Relaxed surfaces of BiPbAlMn2O8 (Cm)

Miller indices refer to the conventional cell with roughly a = 12.0 Å, b = 5.8 Å, c = 5.0 Å, beta = 110.0°. A slab's termination, or an adsorbate's site, needn't be the most stable one. Unless it was free, the lattice is the bulk crystal's, which may come from another functional.

A (100) slab (4 Al, 4 Bi, 8 Mn, 32 O and 4 Pb atoms), relaxed in r2SCAN+rVV10 with the first 20 atoms held:
52
Lattice="5.772 0 0 0 9.9612 0 0 0 24.596" pbc="T T F"
O 0 2.541 10.382
O 1.292 4.958 10.445
O 4.48 4.958 10.445
O 0 7.522 10.382
O 1.292 9.939 10.445
O 4.48 9.939 10.445
O 2.886 2.837 10.48
O 2.886 7.818 10.48
Pb 2.886 0.9 11.729
Pb 2.886 5.881 11.729
Bi 0 3.879 12.867
Bi 0 8.86 12.867
O 0 1.987 13.956
O 1.55 4.714 14.044
O 4.222 4.714 14.044
O 0 6.968 13.956
O 1.55 9.694 14.044
O 4.222 9.694 14.044
O 2.886 2.197 14.094
O 2.886 7.178 14.094
Bi 2.886 0.962 7.364
Bi 2.886 5.942 7.364
O 2.886 4.055 8.32
O 2.886 9.036 8.32
O 1.339 1.773 8.427
O 4.433 1.773 8.427
O 0 4.232 8.447
O 1.339 6.754 8.427
O 4.433 6.754 8.427
O 0 9.213 8.447
Al 0 0.875 9.433
Al 0 5.855 9.433
Mn 1.43 3.429 9.452
Mn 4.342 3.429 9.452
Mn 1.43 8.41 9.452
Mn 4.342 8.41 9.452
Mn 1.447 1.366 15.093
Mn 4.325 1.366 15.093
Al 2.886 3.824 15.085
Mn 1.447 6.347 15.093
Mn 4.325 6.347 15.093
Al 2.886 8.805 15.085
O 2.886 0.507 16.002
O 1.552 2.938 16.042
O 4.22 2.938 16.042
O 2.886 5.487 16.002
O 1.552 7.918 16.042
O 4.22 7.918 16.042
O 0 0.735 16.122
O 0 5.716 16.122
Pb 0 3.768 17.32
Pb 0 8.749 17.32

A (010) slab (8 Al, 8 Bi, 16 Mn, 64 O and 8 Pb atoms), relaxed in r2SCAN+rVV10:
104
Lattice="9.9612 0 0 -4.0994 11.2734 0 0 0 26.0064" pbc="T T F"
O -1.105 4.947 7.209
O 3.876 4.946 7.209
O 1.87 6.66 7.217
O 6.85 6.66 7.216
Mn 0.422 5.668 7.524
Mn 5.403 5.668 7.523
Pb 0.031 1.748 8.332
Pb 5.009 1.745 8.33
Al -2.076 5.839 8.55
Al 2.905 5.839 8.55
O 1.869 0.706 8.644
O 6.847 0.703 8.643
O -0.394 6.804 8.73
O 4.587 6.804 8.729
Bi 1.066 8.871 8.66
Bi 6.045 8.87 8.66
O 1.345 4.768 8.793
O 6.326 4.769 8.793
O -0.882 9.616 9.055
O 4.097 9.613 9.056
O 1.949 6.991 9.832
O 6.929 6.992 9.832
O -1.164 4.879 10.001
O 3.817 4.878 10
Mn -1.551 11.042 10.025
Mn 3.429 11.042 10.025
O 4.133 0.8 10.069
O 9.113 0.799 10.067
Mn 0.471 5.836 10.225
Mn 5.451 5.836 10.225
O -3.188 10.014 10.329
O 1.793 10.013 10.331
Bi 2.998 3.565 11.445
Bi 7.978 3.566 11.445
O 1.659 0.894 11.462
O 6.639 0.894 11.462
O 1.161 4.717 11.547
O 6.141 4.717 11.547
Al -4.08 11.232 11.517
Al 0.901 11.232 11.518
O -0.044 6.865 11.621
O 4.936 6.864 11.62
Pb -2.034 8.097 11.672
Pb 2.946 8.097 11.673
O -0.722 10.274 11.665
O 4.259 10.274 11.665
O 4.059 1.117 12.679
O 9.04 1.117 12.678
Mn 2.555 0.117 12.92
Mn 7.536 0.118 12.92
O -1.154 4.673 13.031
O 3.827 4.673 13.031
O -3.203 10.31 12.975
O 1.777 10.31 12.976
Mn 0.506 5.754 13.087
Mn 5.486 5.754 13.086
O 2.01 6.753 13.328
O 6.99 6.753 13.327
Pb 0.015 2.46 14.334
Pb 4.996 2.46 14.334
O 1.328 4.637 14.341
O 6.308 4.637 14.341
O 2.005 1.227 14.386
O 6.986 1.228 14.386
Al -2.03 5.595 14.488
Al 2.951 5.595 14.489
O -0.391 6.53 14.545
O 4.59 6.53 14.545
O -0.889 10.354 14.46
O 4.092 10.354 14.459
Bi 0.948 9.203 14.562
Bi 5.929 9.202 14.561
O -1.138 4.376 15.676
O 3.843 4.377 15.677
Mn 2.521 0.199 15.782
Mn 7.502 0.199 15.781
O 2.083 6.435 15.939
O 7.064 6.436 15.937
Mn 0.498 5.405 15.981
Mn 5.479 5.406 15.981
O -3.214 10.514 16.006
O 1.767 10.515 16.006
O 3.998 1.355 16.175
O 8.98 1.354 16.174
O 1.166 3.977 16.95
O 6.149 3.979 16.951
O -0.705 10.405 17.214
O 4.276 10.405 17.213
O 1.656 1.167 17.277
O 6.637 1.167 17.277
Bi 3.114 3.233 17.346
Bi 8.096 3.234 17.346
O -0.184 6.34 17.363
O 4.799 6.343 17.362
Al -0.026 0.202 17.456
Al 4.954 0.203 17.457
Pb -2.022 7.382 17.676
Pb 2.962 7.385 17.675
Mn 2.472 0.031 18.483
Mn 7.452 0.032 18.483
O 3.919 1.024 18.79
O 8.9 1.023 18.79
O -3.155 10.583 18.797
O 1.826 10.583 18.797

A (201) slab (4 Al, 4 Bi, 8 Mn, 32 O and 4 Pb atoms), relaxed in r2SCAN+rVV10 with the first 18 atoms held:
52
Lattice="5.772 0 0 -2.886 9.011 0 0 0 27.6207" pbc="T T F"
O 1.55 3.988 12.12
O 4.222 3.988 12.12
Al 2.886 2.649 12.361
O 1.594 1.305 12.581
O 4.178 1.305 12.581
O 0 5.801 13.461
O 2.886 5.879 13.7
Bi 0 7.959 13.795
Mn -1.442 4.618 13.952
Mn 1.442 4.618 13.952
O 2.886 3.345 14.135
Pb 0 1.221 14.16
O 0 3.514 14.396
O -1.55 7.874 15.235
O 1.55 7.874 15.235
Al 2.886 6.535 15.477
O -1.594 5.191 15.696
O 1.594 5.191 15.696
O 2.886 7.074 7.302
O 0 7.115 7.49
Bi 0 0.147 7.678
O 0 4.696 7.805
Mn -1.434 5.858 7.83
Mn 1.434 5.858 7.83
O 2.886 4.744 7.921
O 1.53 0.034 9.046
O 4.242 0.034 9.046
Al 0 7.776 9.255
O -1.281 6.371 9.526
O 1.281 6.371 9.526
O 0 1.869 10.361
O 2.886 1.961 10.577
Bi 0 4.008 10.652
Mn 1.451 0.719 10.853
Mn 4.321 0.719 10.853
O 0 8.438 11.039
Pb 2.886 6.333 11.153
O 2.886 8.618 11.329
O 2.886 0.685 16.41
O 0 0.797 16.632
Bi 2.886 2.898 16.755
Mn -1.456 8.593 17.003
Mn 1.456 8.593 17.003
O 2.886 7.342 17.253
Pb 0 4.99 17.419
O 0 7.556 17.651
O 1.271 2.985 18.091
O 4.501 2.985 18.091
Al 0 1.699 18.227
O 1.308 0.401 18.69
O 4.464 0.401 18.69
Pb 0 8.442 19.804

A (31-1) slab (8 Al, 8 Bi, 16 Mn, 64 O and 8 Pb atoms), relaxed in r2SCAN+rVV10 with the first 44 atoms held:
104
Lattice="6.9779 0 0 0.5905 15.2362 0 0 0 26.0091" pbc="T T F"
Mn 1.184 7.239 10.709
Mn 1.479 14.857 10.709
O 6.387 0.831 11.046
O 1.875 1.252 11.038
O 6.682 8.449 11.046
O 2.17 8.87 11.038
Pb 3.468 4.449 11.311
Pb 3.764 12.067 11.311
Al 0.415 2.388 11.491
Al 0.71 10.006 11.491
Bi 4.445 0.277 11.682
Bi 4.74 7.895 11.682
O 5.923 3.507 11.91
O 6.218 11.125 11.91
O 1.384 3.926 11.962
O 1.679 11.544 11.962
Mn 6.969 5.1 12.232
Mn 7.265 12.718 12.232
O 1.18 6.528 12.439
O 1.476 14.146 12.439
O 5.4 6.15 12.682
O 5.696 13.768 12.682
O 0.316 2.009 13.327
O 0.611 9.627 13.327
O 4.53 1.511 13.481
O 4.825 9.129 13.481
Mn 5.775 2.958 13.758
Mn 6.07 10.576 13.758
O 4.295 4.168 14.094
O 6.761 4.589 14.086
O 4.59 11.786 14.094
O 7.056 12.207 14.086
Pb 1.081 0.169 14.36
Pb 1.376 7.787 14.36
Al 5.301 5.726 14.539
Al 5.596 13.344 14.539
Bi 2.353 3.615 14.73
Bi 2.648 11.233 14.73
O 3.831 6.844 14.958
O 6.27 7.263 15.01
O 4.126 14.462 14.958
O 6.565 14.881 15.01
Mn 4.582 0.819 15.281
Mn 4.877 8.437 15.281
O 2.259 2.539 7.478
O 5.09 3.098 7.547
O 2.554 10.157 7.478
O 5.385 10.716 7.547
Pb 5.611 1.042 7.989
Mn 3.491 3.886 7.97
O 2.07 5.169 7.957
Pb 5.906 8.66 7.989
Mn 3.786 11.504 7.97
O 2.365 12.787 7.957
Bi 6.917 4.575 8.505
O 4.44 5.421 8.477
Bi 7.212 12.193 8.505
O 4.735 13.04 8.477
O 3.556 0.54 8.746
Al 3.008 6.547 8.699
O 3.852 8.158 8.746
Al 3.303 14.165 8.699
O 1.116 0.09 8.864
O 1.411 7.708 8.864
Mn 2.1 1.742 9.089
Mn 2.395 9.36 9.089
O 0.485 2.784 9.564
O 3.323 3.071 9.553
O 0.78 10.402 9.564
O 3.618 10.689 9.553
O 6.97 5.738 10.423
O 7.265 13.356 10.423
O 2.772 6.357 10.46
O 3.067 13.975 10.46
O 5.733 2.269 15.534
O 6.028 9.887 15.534
O 3.053 1.844 15.608
O 3.348 9.462 15.608
O 2.462 4.962 16.385
O 2.757 12.58 16.385
O 5.314 5.406 16.5
O 5.61 13.024 16.5
Mn 3.626 6.345 16.895
Mn 3.921 13.963 16.895
O 4.261 0.367 17.157
O 2.092 7.513 17.226
O 4.557 7.985 17.157
O 2.387 15.131 17.226
Al 2.615 1.525 17.319
O 1.225 2.738 17.265
Al 2.91 9.143 17.319
O 1.52 10.356 17.265
Bi 6.92 6.848 17.494
Bi 7.215 14.466 17.494
Pb 5.835 3.349 17.628
Pb 6.131 10.968 17.628
Mn 2.235 4.163 18.001
Mn 2.53 11.781 18.001
O 3.399 2.804 18.326
O 0.627 5.072 18.312
O 3.694 10.422 18.326
O 0.922 12.69 18.312
O 3.457 5.519 18.487
O 3.752 13.137 18.487
